Relaxed surfaces of PS3Sc4 (I4/mmm)

Miller indices refer to the conventional cell with roughly a = 5.2 Å, c = 10.5 Å. A slab's termination, or an adsorbate's site, needn't be the most stable one. Unless it was free, the lattice is the bulk crystal's, which may come from another functional.

A (001) slab with S2Sc2 beyond the crystal's formula (P2S8Sc10), relaxed in r2SCAN:
20
Lattice="5.2338 0 0 0 5.2338 0 0 0 25.5701" pbc="T T F"
S 2.617 0 7.386
S 0 2.617 7.386
Sc 0 0 7.736
Sc 2.617 2.617 7.706
Sc 2.617 0 10.099
Sc 0 2.617 10.099
S 0 0 10.225
P 2.617 2.617 10.18
Sc 2.617 2.617 12.72
Sc 0 0 12.85
S 2.617 0 12.785
S 0 2.617 12.785
S 2.617 2.617 15.345
P 0 0 15.39
Sc 2.617 0 15.471
Sc 0 2.617 15.471
Sc 2.617 2.617 17.834
Sc 0 0 17.865
S 2.617 0 18.184
S 0 2.617 18.184

A (001) slab with S10Sc12 beyond the crystal's formula (P2S16Sc20), relaxed in r2SCAN:
38
Lattice="7.4017 0 0 0 7.4017 0 0 0 25.5701" pbc="T T F"
S 1.842 1.865 7.461
S 5.56 1.865 7.461
S 1.842 5.537 7.461
S 5.56 5.537 7.461
Sc 3.701 0 7.747
Sc 0 0 7.834
Sc 3.701 3.701 7.823
Sc 0 3.701 8.065
P 3.701 0 10.216
Sc 1.867 1.812 10.154
Sc 5.534 1.812 10.154
Sc 1.867 5.59 10.154
Sc 5.534 5.59 10.154
S 0 0 10.276
S 3.701 3.701 10.267
Sc 0 0 12.749
Sc 3.701 0 12.763
S 1.827 1.85 12.785
S 5.574 1.85 12.785
Sc 0 3.701 12.821
Sc 3.701 3.701 12.807
S 1.827 5.551 12.785
S 5.574 5.551 12.785
S 3.701 0 15.303
S 0 3.701 15.294
Sc 1.867 1.889 15.416
Sc 5.534 1.889 15.416
P 3.701 3.701 15.354
Sc 1.867 5.512 15.416
Sc 5.534 5.512 15.416
Sc 0 0 17.505
Sc 3.701 0 17.747
Sc 0 3.701 17.736
Sc 3.701 3.701 17.823
S 1.842 1.836 18.109
S 5.56 1.836 18.109
S 1.842 5.566 18.109
S 5.56 5.566 18.109

A (001) slab with S4Sc2 beyond the crystal's formula (P4S16Sc18), relaxed in r2SCAN:
38
Lattice="7.4017 0 0 0 7.4017 0 0 0 25.5701" pbc="T T F"
S 1.793 1.793 7.469
S 5.609 1.793 7.469
S 1.793 5.608 7.469
S 5.609 5.608 7.469
Sc 0 0 7.709
Sc 3.701 0 7.685
Sc 0 3.701 7.689
Sc 1.878 1.88 10.111
Sc 5.523 1.88 10.111
Sc 1.878 5.522 10.111
Sc 5.523 5.522 10.111
S 0 0 10.221
P 3.701 0 10.155
P 0 3.701 10.163
S 3.701 3.701 10.199
Sc 3.701 0 12.68
Sc 0 3.701 12.709
S 1.85 1.848 12.785
S 5.551 1.848 12.785
S 1.85 5.554 12.785
S 5.551 5.554 12.785
Sc 0 0 12.891
Sc 3.701 3.701 12.861
S 3.701 0 15.35
P 0 0 15.415
S 0 3.701 15.371
P 3.701 3.701 15.407
Sc 1.822 1.88 15.459
Sc 5.579 1.88 15.459
Sc 1.822 5.522 15.459
Sc 5.579 5.522 15.459
Sc 0 0 17.885
Sc 3.701 0 17.861
Sc 3.701 3.701 17.881
S 1.908 1.793 18.101
S 5.493 1.793 18.101
S 1.908 5.608 18.101
S 5.493 5.608 18.101

A (001) slab with S2Sc4 beyond the crystal's formula (P4S14Sc20), relaxed in r2SCAN:
38
Lattice="7.4017 0 0 0 7.4017 0 0 0 25.5701" pbc="T T F"
S 1.854 1.858 7.433
S 5.548 1.858 7.433
S 1.854 5.544 7.433
S 5.548 5.544 7.433
Sc 0 0 7.752
Sc 3.701 0 7.771
Sc 0 3.701 7.766
Sc 3.701 3.701 7.998
Sc 1.835 1.821 10.141
Sc 5.566 1.821 10.141
Sc 1.835 5.581 10.141
Sc 5.566 5.581 10.141
S 0 0 10.232
P 3.701 0 10.229
P 0 3.701 10.216
Sc 3.701 0 12.707
Sc 0 3.701 12.735
Sc 0 0 12.835
S 1.866 1.85 12.785
S 5.536 1.85 12.785
S 1.866 5.551 12.785
S 5.536 5.551 12.785
Sc 3.701 3.701 12.863
S 0 3.701 15.338
P 3.701 3.701 15.341
P 0 0 15.354
Sc 1.835 1.88 15.429
Sc 5.566 1.88 15.429
Sc 1.835 5.521 15.429
Sc 5.566 5.521 15.429
Sc 3.701 0 17.572
Sc 0 0 17.805
Sc 0 3.701 17.818
Sc 3.701 3.701 17.799
S 1.854 1.843 18.137
S 5.548 1.843 18.137
S 1.854 5.558 18.137
S 5.548 5.558 18.137

A (001) slab with S8Sc12 beyond the crystal's formula (P2S14Sc20), relaxed in r2SCAN:
36
Lattice="7.4017 0 0 0 7.4017 0 0 0 25.5701" pbc="T T F"
S 1.846 1.871 7.597
S 5.556 1.871 7.597
S 1.846 5.53 7.597
S 5.556 5.53 7.597
Sc 0 0 7.903
Sc 3.701 0 7.877
Sc 0 3.701 8.24
Sc 3.701 3.701 8.223
Sc 1.837 1.789 10.237
Sc 5.565 1.789 10.237
Sc 1.837 5.613 10.237
Sc 5.565 5.613 10.237
P 3.701 0 10.33
S 0 0 10.353
Sc 0 3.701 12.678
Sc 3.701 3.701 12.69
S 1.843 1.85 12.785
S 5.559 1.85 12.785
S 1.843 5.551 12.785
S 5.559 5.551 12.785
Sc 0 0 12.892
Sc 3.701 0 12.88
S 0 3.701 15.218
P 3.701 3.701 15.24
Sc 1.837 1.912 15.333
Sc 5.565 1.912 15.333
Sc 1.837 5.49 15.333
Sc 5.565 5.49 15.333
Sc 0 0 17.33
Sc 3.701 0 17.347
Sc 0 3.701 17.667
Sc 3.701 3.701 17.693
S 1.846 1.829 17.973
S 5.556 1.829 17.973
S 1.846 5.572 17.973
S 5.556 5.572 17.973
